Relaxed structures from a DFT study of P on As's site at the coherent twin boundary on (111) in GaAs (F-43m); a rotation twin

They can include metastable forms, forms that only their symmetry keeps from distorting, and reference structures, such as a clean host or a free molecule. Many lattices were held, and may come from another functional. Learned potentials proposed many of the starting structures, and made any amorphous part.

A periodic cell with the fault and a point defect at one site (119 As, 120 Ga and 1 P atoms), relaxed in r2SCAN:
240
Lattice="12.0318 -6.9465 0 0 13.8931 0 0 0 32.7749" pbc="T T T"
Ga 0.001 0.001 0.048
As 6.015 -3.471 2.441
As 10.035 -3.488 2.441
P 0 0 2.441
As 3.993 0.001 2.441
As 8.022 0.001 2.443
As 1.996 3.458 2.442
As 6.018 3.475 2.441
As 10.036 3.489 2.441
As 0 6.945 2.441
As 4.011 6.947 2.443
As 8.039 6.947 2.44
As 1.997 10.435 2.441
Ga 1.955 -1.128 3.237
Ga 0 2.257 3.238
Ga 10.078 5.819 3.238
Ga 8.021 -4.631 3.255
Ga 6.007 -1.154 3.257
Ga 10.03 -1.167 3.257
Ga 4.012 2.317 3.255
Ga 8.029 2.324 3.258
Ga 2.003 5.78 3.257
Ga 6.027 5.792 3.257
Ga 0 9.262 3.256
Ga 4.004 9.27 3.257
As 8.022 -4.63 5.71
As 1.997 -1.152 5.697
As 6.015 -1.156 5.71
As 10.027 -1.159 5.71
As 0.001 2.306 5.698
As 4.011 2.316 5.71
As 8.024 2.317 5.711
As 2.007 5.788 5.71
As 6.018 5.791 5.711
As 10.036 5.794 5.698
As 0.001 9.264 5.71
As 4.009 9.264 5.711
Ga 10.029 -5.789 6.534
Ga 4.005 -2.311 6.524
Ga 8.02 -2.316 6.534
Ga 2.005 1.158 6.535
Ga 6.017 1.161 6.534
Ga 10.03 1.158 6.534
Ga 0.001 4.625 6.524
Ga 4.013 4.631 6.534
Ga 8.029 4.636 6.524
Ga 2.004 8.105 6.534
Ga 6.017 8.107 6.534
Ga 0.001 11.581 6.535
As 10.027 -5.788 9.003
As 4.008 -2.313 8.996
As 8.021 -2.315 9.003
As 2.006 1.158 9.003
As 6.017 1.159 9.003
As 10.028 1.157 9.003
As 0.001 4.627 8.996
As 4.012 4.631 9.003
As 8.025 4.633 8.996
As 2.005 8.104 9.003
As 6.016 8.105 9.003
As 0.001 11.578 9.004
Ga 8.021 -4.631 9.824
Ga 2.005 -1.157 9.824
Ga 6.014 -1.158 9.821
Ga 10.028 -1.16 9.821
Ga 0 2.315 9.824
Ga 4.012 2.316 9.824
Ga 8.022 2.318 9.821
Ga 2.004 5.787 9.821
Ga 6.018 5.789 9.821
Ga 10.027 5.789 9.824
Ga 0 9.262 9.824
Ga 4.01 9.264 9.821
As 8.022 -4.631 12.278
As 2.006 -1.157 12.278
As 6.016 -1.158 12.277
As 10.028 -1.158 12.276
As 0.001 2.316 12.278
As 4.011 2.316 12.278
As 8.022 2.317 12.277
As 2.005 5.788 12.276
As 6.017 5.788 12.277
As 10.027 5.789 12.278
As 0.001 9.262 12.279
As 4.011 9.263 12.277
Ga 6.016 -3.473 13.097
Ga 10.027 -3.473 13.096
Ga 0 0 13.097
Ga 4.011 0 13.097
Ga 8.022 0 13.094
Ga 2.006 3.473 13.097
Ga 6.016 3.473 13.097
Ga 10.027 3.473 13.097
Ga 0 6.946 13.097
Ga 4.011 6.947 13.094
Ga 8.022 6.947 13.096
Ga 2.006 10.42 13.097
As 6.016 -3.473 15.553
As 10.027 -3.473 15.553
As 0 0 15.553
As 4.011 0 15.553
As 8.022 0 15.551
As 2.006 3.473 15.553
As 6.016 3.473 15.553
As 10.027 3.473 15.553
As 0 6.946 15.553
As 4.011 6.946 15.551
As 8.022 6.946 15.553
As 2.006 10.42 15.553
Ga 10.027 -5.789 16.372
Ga 4.011 -2.316 16.372
Ga 8.021 -2.316 16.372
Ga 2.005 1.157 16.372
Ga 6.016 1.157 16.371
Ga 10.026 1.157 16.371
Ga 0 4.631 16.372
Ga 4.011 4.631 16.372
Ga 8.021 4.631 16.372
Ga 2.006 8.104 16.371
Ga 6.016 8.104 16.372
Ga 0 11.577 16.372
As 10.026 -5.789 18.828
As 4.011 -2.316 18.829
As 8.021 -2.315 18.828
As 2.006 1.158 18.828
As 6.016 1.157 18.828
As 10.026 1.158 18.828
As 0 4.631 18.828
As 4.011 4.631 18.828
As 8.022 4.631 18.828
As 2.006 8.104 18.828
As 6.016 8.104 18.828
As 0 11.577 18.828
Ga 8.021 -4.631 19.647
Ga 2.005 -1.158 19.647
Ga 6.016 -1.158 19.647
Ga 10.027 -1.158 19.647
Ga 0 2.315 19.647
Ga 4.011 2.315 19.647
Ga 8.021 2.315 19.648
Ga 2.005 5.788 19.647
Ga 6.016 5.788 19.648
Ga 10.027 5.789 19.647
Ga 0 9.261 19.647
Ga 4.011 9.262 19.648
As 8.021 -4.631 22.102
As 2.005 -1.158 22.102
As 6.016 -1.158 22.103
As 10.027 -1.158 22.102
As 0 2.316 22.102
As 4.011 2.316 22.102
As 8.021 2.316 22.103
As 2.005 5.789 22.102
As 6.016 5.789 22.103
As 10.027 5.789 22.102
As 0 9.262 22.102
As 4.011 9.262 22.103
Ga 6.016 -3.474 22.928
Ga 10.026 -3.474 22.927
Ga 0 0 22.926
Ga 4.01 0 22.927
Ga 8.021 0 22.926
Ga 2.005 3.473 22.926
Ga 6.015 3.473 22.928
Ga 10.027 3.473 22.927
Ga 0 6.947 22.928
Ga 4.01 6.946 22.926
Ga 8.021 6.946 22.927
Ga 2.005 10.42 22.927
As 6.018 -3.474 25.398
As 10.027 -3.473 25.396
As 0 0.001 25.396
As 4.011 0 25.396
As 8.021 0.001 25.395
As 2.005 3.474 25.396
As 6.014 3.473 25.398
As 10.027 3.474 25.397
As 0 6.949 25.398
As 4.011 6.947 25.396
As 8.022 6.947 25.397
As 2.006 10.421 25.397
Ga 8.024 -4.632 26.221
Ga 2.006 -1.157 26.217
Ga 6.017 -1.157 26.216
Ga 10.027 -1.157 26.216
Ga 0.001 2.316 26.217
Ga 4.009 2.315 26.221
Ga 8.021 2.316 26.217
Ga 2.006 5.79 26.216
Ga 6.016 5.789 26.217
Ga 10.028 5.79 26.218
Ga 0.001 9.265 26.221
Ga 4.012 9.263 26.216
As 8.026 -4.634 28.677
As 2.005 -1.158 28.672
As 6.017 -1.158 28.67
As 10.027 -1.157 28.67
As 0 2.315 28.672
As 4.006 2.313 28.677
As 8.021 2.315 28.67
As 2.005 5.79 28.67
As 6.015 5.788 28.671
As 10.026 5.789 28.672
As 0 9.268 28.677
As 4.011 9.262 28.67
Ga 10.033 -5.792 29.498
Ga 4.012 -2.316 29.489
Ga 8.023 -2.316 29.489
Ga 1.999 1.154 29.498
Ga 6.016 1.158 29.489
Ga 10.027 1.159 29.488
Ga 0 4.632 29.488
Ga 4.01 4.631 29.489
Ga 8.021 4.631 29.489
Ga 2.006 8.106 29.489
Ga 6.017 8.104 29.488
Ga 0 11.586 29.498
As 4.01 -2.315 31.944
As 8.022 -2.315 31.944
As 6.016 1.157 31.944
As 10.026 1.158 31.944
As 0 4.63 31.943
As 4.01 4.631 31.944
As 8.022 4.631 31.944
As 2.006 8.105 31.944
As 6.016 8.104 31.944
As 10.036 -5.794 31.958
As 1.997 1.153 31.958
As 0 11.589 31.958
Ga 6.016 -3.472 32.761
Ga 10.026 -3.475 32.762
Ga 4.01 0.002 32.762
Ga 8.022 0 32.763
Ga 2.006 3.472 32.762
Ga 6.017 3.474 32.761
Ga 10.029 3.474 32.762
Ga 0 6.946 32.761
Ga 4.011 6.947 32.763
Ga 8.022 6.949 32.761
Ga 2.004 10.42 32.762

A periodic cell with the fault and a point defect at one site (119 As, 120 Ga and 1 P atoms), relaxed in r2SCAN:
240
Lattice="12.0318 -6.9465 0 0 13.8931 0 0 0 32.7749" pbc="T T T"
As 6.017 -3.473 2.443
As 10.027 -3.473 2.442
As 0.001 0 2.443
As 4.011 0.001 2.442
As 8.022 0 2.444
As 2.006 3.474 2.442
As 6.016 3.474 2.443
As 10.027 3.474 2.442
As 0.001 6.947 2.443
As 4.011 6.947 2.444
As 8.021 6.947 2.442
As 2.006 10.421 2.442
Ga 8.022 -4.631 3.261
Ga 2.006 -1.157 3.261
Ga 6.016 -1.157 3.262
Ga 10.028 -1.157 3.261
Ga 0.001 2.316 3.261
Ga 4.011 2.316 3.261
Ga 8.022 2.317 3.262
Ga 2.006 5.789 3.262
Ga 6.017 5.789 3.262
Ga 10.027 5.789 3.26
Ga 0.001 9.263 3.261
Ga 4.011 9.263 3.262
As 8.022 -4.631 5.716
As 2.006 -1.157 5.716
As 6.015 -1.157 5.717
As 10.028 -1.158 5.716
As 0.001 2.316 5.716
As 4.011 2.316 5.716
As 8.023 2.317 5.717
As 2.005 5.789 5.717
As 6.018 5.789 5.717
As 10.027 5.79 5.715
As 0.001 9.263 5.716
As 4.011 9.264 5.717
Ga 10.028 -5.789 6.54
Ga 4.01 -2.313 6.544
Ga 8.022 -2.315 6.54
Ga 2.006 1.159 6.541
Ga 6.017 1.159 6.54
Ga 10.028 1.158 6.54
Ga 0.001 4.63 6.544
Ga 4.012 4.632 6.54
Ga 8.024 4.633 6.544
Ga 2.006 8.105 6.54
Ga 6.017 8.106 6.54
Ga 0.001 11.579 6.54
As 10.027 -5.788 9.01
As 4.006 -2.312 9.015
As 8.021 -2.315 9.008
As 2.006 1.158 9.011
As 6.017 1.159 9.009
As 10.027 1.157 9.008
As 0.001 4.626 9.015
As 4.012 4.632 9.009
As 8.026 4.634 9.015
As 2.005 8.104 9.009
As 6.015 8.106 9.009
As 0.001 11.578 9.01
Ga 8.021 -4.631 9.83
Ga 1.998 -1.154 9.839
Ga 6.015 -1.157 9.829
Ga 10.026 -1.159 9.829
Ga 0 2.308 9.839
Ga 4.011 2.316 9.83
Ga 8.022 2.316 9.829
Ga 2.005 5.788 9.829
Ga 6.017 5.79 9.829
Ga 10.033 5.793 9.839
Ga 0 9.262 9.83
Ga 4.009 9.263 9.83
As 8.023 -4.632 12.283
As 1.997 -1.152 12.297
As 6.016 -1.157 12.283
As 10.026 -1.159 12.283
As 0 2.304 12.297
As 4.01 2.315 12.283
As 8.022 2.316 12.283
As 2.006 5.788 12.283
As 6.016 5.79 12.282
As 10.036 5.795 12.297
As 0 9.263 12.283
As 4.01 9.263 12.283
Ga 6.017 -3.474 13.099
Ga 10.029 -3.474 13.1
Ga 4.009 -0.001 13.1
Ga 8.022 0 13.101
Ga 2.003 3.473 13.1
Ga 6.015 3.473 13.099
Ga 10.026 3.475 13.1
Ga 0 6.947 13.099
Ga 4.011 6.947 13.101
Ga 8.022 6.945 13.101
Ga 2.006 10.421 13.101
Ga 0 -0.001 13.162
As 6.017 -3.475 15.555
As 10.035 -3.489 15.554
P 0 0 15.554
As 3.994 0 15.555
As 8.021 -0.001 15.556
As 1.997 3.458 15.554
As 6.014 3.472 15.554
As 10.035 3.488 15.555
As 0 6.948 15.554
As 4.01 6.947 15.556
As 8.039 6.946 15.555
As 1.996 10.435 15.555
Ga 10.077 -5.819 16.352
Ga 4.01 -2.316 16.37
Ga 8.028 -2.324 16.371
Ga 1.954 1.128 16.351
Ga 6.006 1.155 16.371
Ga 10.029 1.167 16.371
Ga 0 4.631 16.369
Ga 4.003 4.624 16.371
Ga 8.02 4.631 16.369
Ga 2.002 8.113 16.371
Ga 6.025 8.101 16.371
Ga -0.001 11.636 16.351
As 10.035 -5.795 18.813
As 4.009 -2.316 18.826
As 8.023 -2.317 18.826
As 1.996 1.153 18.812
As 6.014 1.156 18.826
As 10.026 1.159 18.826
As 0 4.629 18.826
As 4.008 4.63 18.826
As 8.021 4.63 18.826
As 2.005 8.106 18.826
As 6.017 8.103 18.826
As 0 11.587 18.812
Ga 8.027 -4.636 19.633
Ga 2.002 -1.157 19.644
Ga 6.015 -1.16 19.643
Ga 10.028 -1.158 19.644
Ga -0.001 2.313 19.644
Ga 4.003 2.311 19.633
Ga 8.019 2.315 19.644
Ga 2.002 5.789 19.644
Ga 6.015 5.786 19.643
Ga 10.027 5.789 19.644
Ga -0.001 9.269 19.634
Ga 4.011 9.262 19.644
As 8.024 -4.634 22.091
As 2.005 -1.158 22.098
As 6.016 -1.159 22.098
As 10.026 -1.158 22.098
As 0 2.314 22.099
As 4.006 2.313 22.091
As 8.02 2.315 22.098
As 2.004 5.789 22.098
As 6.015 5.788 22.097
As 10.026 5.789 22.098
As 0 9.266 22.091
As 4.011 9.262 22.098
Ga 6.018 -3.476 22.919
Ga 10.026 -3.474 22.921
Ga -0.001 -0.001 22.924
Ga 4.01 -0.001 22.921
Ga 8.02 -0.001 22.922
Ga 2.004 3.472 22.922
Ga 6.012 3.471 22.918
Ga 10.025 3.473 22.921
Ga -0.001 6.949 22.919
Ga 4.009 6.946 22.922
Ga 8.02 6.946 22.921
Ga 2.004 10.419 22.922
As 6.017 -3.474 25.389
As 10.026 -3.474 25.391
As 0 0 25.392
As 4.011 0 25.391
As 8.021 0 25.391
As 2.005 3.473 25.391
As 6.015 3.473 25.389
As 10.026 3.473 25.39
As 0 6.948 25.389
As 4.01 6.946 25.391
As 8.021 6.946 25.391
As 2.005 10.42 25.391
Ga 8.022 -4.631 26.212
Ga 2.006 -1.158 26.212
Ga 6.016 -1.159 26.211
Ga 10.027 -1.157 26.211
Ga 0 2.316 26.212
Ga 4.011 2.316 26.212
Ga 8.021 2.316 26.211
Ga 2.005 5.789 26.211
Ga 6.016 5.788 26.211
Ga 10.027 5.789 26.212
Ga 0 9.262 26.212
Ga 4.012 9.262 26.211
As 8.022 -4.631 28.667
As 2.006 -1.158 28.667
As 6.016 -1.158 28.666
As 10.027 -1.158 28.666
As 0 2.316 28.667
As 4.011 2.316 28.667
As 8.021 2.316 28.666
As 2.005 5.789 28.666
As 6.016 5.789 28.666
As 10.026 5.789 28.666
As 0 9.262 28.667
As 4.011 9.262 28.666
Ga 10.027 -5.789 29.485
Ga 4.012 -2.315 29.485
Ga 8.022 -2.315 29.485
Ga 2.006 1.158 29.485
Ga 6.017 1.158 29.485
Ga 10.027 1.158 29.485
Ga 0.001 4.632 29.485
Ga 4.011 4.631 29.485
Ga 8.021 4.631 29.485
Ga 2.006 8.104 29.485
Ga 6.016 8.105 29.485
Ga 0.001 11.578 29.485
As 10.027 -5.788 31.942
As 4.011 -2.315 31.942
As 8.022 -2.315 31.942
As 2.006 1.158 31.942
As 6.017 1.158 31.942
As 10.027 1.158 31.941
As 0.001 4.631 31.942
As 4.011 4.632 31.942
As 8.021 4.631 31.941
As 2.006 8.105 31.942
As 6.016 8.105 31.942
As 0.001 11.578 31.942
Ga 6.017 -3.473 32.761
Ga 10.027 -3.473 32.76
Ga 0.001 0.001 32.761
Ga 4.012 0.001 32.761
Ga 8.022 0.001 32.762
Ga 2.006 3.474 32.761
Ga 6.017 3.474 32.761
Ga 10.027 3.474 32.76
Ga 0.001 6.947 32.761
Ga 4.011 6.947 32.762
Ga 8.022 6.947 32.76
Ga 2.006 10.42 32.761
